Relaxed surfaces of Hf5CrSb2 (I4/mcm)

Miller indices refer to the conventional cell with roughly a = 11.0 Å, c = 5.6 Å. A slab's termination, or an adsorbate's site, needn't be the most stable one. Unless it was free, the lattice is the bulk crystal's, which may come from another functional.

A (100) slab (4 Cr, 20 Hf and 8 Sb atoms), relaxed in r2SCAN:
32
Lattice="5.541 0 0 0 10.9687 0 0 0 25.0355" pbc="T T F"
Hf 0 0.76 7.823
Hf 2.771 10.209 7.823
Sb 0.005 3.614 7.905
Sb 2.765 7.354 7.905
Hf 2.769 2.208 8.94
Hf 0.001 8.76 8.94
Hf 1.385 5.484 9.667
Hf 4.156 5.484 9.659
Cr 1.385 0 9.851
Cr 4.156 0 9.851
Hf 5.54 2.222 10.637
Hf 2.771 8.746 10.637
Sb 2.774 3.719 11.501
Sb 5.537 7.249 11.501
Hf 2.771 0.816 12.038
Hf 0 10.153 12.038
Hf 0 4.669 12.997
Hf 2.771 6.3 12.997
Sb 5.537 1.765 13.534
Sb 2.774 9.204 13.534
Hf 2.771 3.262 14.398
Hf 5.54 7.707 14.398
Cr 1.385 5.484 15.185
Cr 4.156 5.484 15.185
Hf 1.385 0 15.368
Hf 4.156 0 15.376
Hf 0.001 3.276 16.096
Hf 2.769 7.693 16.096
Sb 2.765 1.87 17.131
Sb 0.005 9.099 17.131
Hf 2.771 4.724 17.213
Hf 0 6.244 17.213

A (110) slab (8 Cr, 40 Hf and 16 Sb atoms, net moment 2.1 μB), relaxed in r2SCAN:
64
Lattice="5.541 0 0 0 15.5121 0 0 0 30.5121" pbc="T T F"
Sb 0.021 9.051 7.44
Sb 0.021 14.217 7.44
Hf 1.353 11.634 7.727
Hf 4.198 11.634 7.718
Hf 2.769 8.784 9.181
Hf 2.769 14.484 9.181
Hf 0.013 0.892 9.341
Hf 0.013 6.864 9.341
Sb 0.011 3.878 9.691
Sb 2.777 11.634 10.144
Hf 2.779 2.091 10.413
Hf 2.779 5.665 10.413
Hf 0.002 9.939 10.384
Hf 0.002 13.329 10.384
Cr 1.406 7.767 11.366
Cr 4.147 7.764 11.37
Cr 1.406 15.501 11.366
Cr 4.147 15.504 11.37
Hf 0.005 2.199 12.33
Hf 0.005 5.557 12.33
Hf 2.77 9.905 12.461
Hf 2.77 13.363 12.461
Sb 2.768 3.878 12.705
Sb 0.005 11.634 12.766
Hf 2.772 1.02 13.547
Hf 2.772 6.736 13.547
Hf 0 8.784 13.547
Hf 0 14.484 13.547
Sb 0 1.351 15.211
Hf 1.383 3.878 15.223
Hf 4.156 3.878 15.228
Sb 0 6.405 15.211
Sb 2.77 9.107 15.301
Hf 1.388 11.634 15.289
Hf 4.155 11.634 15.284
Sb 2.77 14.161 15.301
Hf 2.771 1.028 16.965
Hf 2.771 6.728 16.965
Hf 5.539 8.776 16.965
Hf 5.539 14.492 16.965
Sb 2.766 3.878 17.746
Sb 0.003 11.634 17.807
Hf 0 2.149 18.051
Hf 0 5.607 18.051
Hf 2.765 9.955 18.182
Hf 2.765 13.313 18.182
Cr 1.364 0.011 19.146
Cr 4.165 0.008 19.143
Cr 1.364 7.745 19.146
Cr 4.165 7.748 19.143
Hf 2.768 2.183 20.128
Hf 2.768 5.573 20.128
Hf 5.532 9.847 20.1
Hf 5.532 13.421 20.1
Sb 5.535 3.878 20.368
Sb 2.759 11.634 20.821
Hf 2.758 8.648 21.171
Hf 2.758 14.62 21.171
Hf 0.002 1.028 21.331
Hf 0.002 6.728 21.331
Hf 1.417 3.878 22.785
Hf 4.113 3.878 22.794
Sb 2.749 1.295 23.072
Sb 2.749 6.461 23.072

A (210) slab (12 Cr, 60 Hf and 24 Sb atoms), relaxed in r2SCAN with the first 61 atoms held:
96
Lattice="5.541 0 0 0 24.5267 0 0 0 32.9143" pbc="T T F"
Sb 0 7.414 12.405
Hf 2.77 16.462 12.423
Hf 2.77 13.045 12.498
Hf 2.77 24.474 12.915
Sb 0 1.654 13.148
Hf 1.385 9.811 13.204
Hf 4.156 9.811 13.204
Hf 0 15.005 13.151
Cr 1.385 22.074 13.204
Cr 4.156 22.074 13.204
Hf 0 4.616 13.257
Sb 0 17.968 13.26
Hf 2.77 19.675 13.493
Hf 2.77 6.576 13.911
Hf 2.77 3.159 13.986
Sb 0 12.207 14.003
Sb 2.77 14.772 14.858
Hf 0 23.82 14.875
Hf 0 20.403 14.95
Hf 0 7.305 15.368
Sb 2.77 9.012 15.601
Hf 2.77 22.363 15.604
Sb 2.77 0.799 15.713
Cr 1.385 4.905 15.657
Cr 4.156 4.905 15.657
Hf 2.77 11.974 15.71
Hf 1.385 17.169 15.657
Hf 4.156 17.169 15.657
Hf 0 2.506 15.946
Hf 0 10.517 16.438
Hf 0 13.934 16.363
Sb 2.77 19.565 16.456
Hf 2.77 6.651 17.328
Sb 0 22.13 17.311
Hf 2.77 3.234 17.403
Hf 2.77 14.663 17.82
Hf 1.385 0 18.109
Hf 4.156 0 18.109
Hf 0 5.195 18.056
Cr 1.385 12.263 18.109
Cr 4.156 12.263 18.109
Sb 0 16.37 18.053
Sb 0 8.157 18.166
Hf 0 19.332 18.163
Hf 2.77 9.864 18.399
Hf 2.77 21.293 18.816
Sb 0 2.396 18.908
Hf 2.77 17.875 18.891
Sb 2.77 4.962 19.763
Hf 0 14.009 19.781
Hf 0 10.592 19.856
Hf 0 22.021 20.273
Hf 2.77 12.553 20.509
Sb 2.77 23.728 20.506
Hf 2.77 2.163 20.615
Hf 1.385 7.358 20.562
Hf 4.156 7.358 20.562
Sb 2.77 15.515 20.618
Cr 1.385 19.621 20.562
Cr 4.156 19.621 20.562
Hf 0 17.222 20.851
Sb 0 17.105 7.378
Hf 1.339 19.468 8.455
Hf 4.202 19.469 8.455
Hf 0 14.523 8.649
Hf 2.77 16.369 9.006
Sb 0 21.97 9.008
Hf 2.77 13.129 9.357
Sb 2.77 0.071 9.891
Hf 0 17.116 10.473
Sb 2.771 10.603 10.733
Hf 2.77 21.807 10.726
Cr 1.385 14.745 10.8
Cr 4.156 14.745 10.8
Sb 2.77 18.808 10.768
Hf 1.43 2.416 10.885
Hf 4.112 2.415 10.885
Hf 0 12.339 11.008
Hf 0 23.75 11.357
Sb 2.771 4.889 11.516
Hf 0 20.338 11.532
Hf 0 4.037 21.281
Hf 0 0.675 21.379
Sb 2.771 9.817 21.415
Hf 2.77 21.297 22.104
Hf 2.77 18.155 22.153
Hf 0 19.754 22.708
Hf 2.77 4.733 22.751
Cr 1.394 2.408 22.925
Cr 4.146 2.408 22.925
Sb 0.001 6.533 23.022
Hf 2.77 0.15 23.22
Sb 0.001 22.74 23.341
Hf 0 4.009 24.391
Hf 0 0.966 24.551
Hf 2.77 2.552 25.075
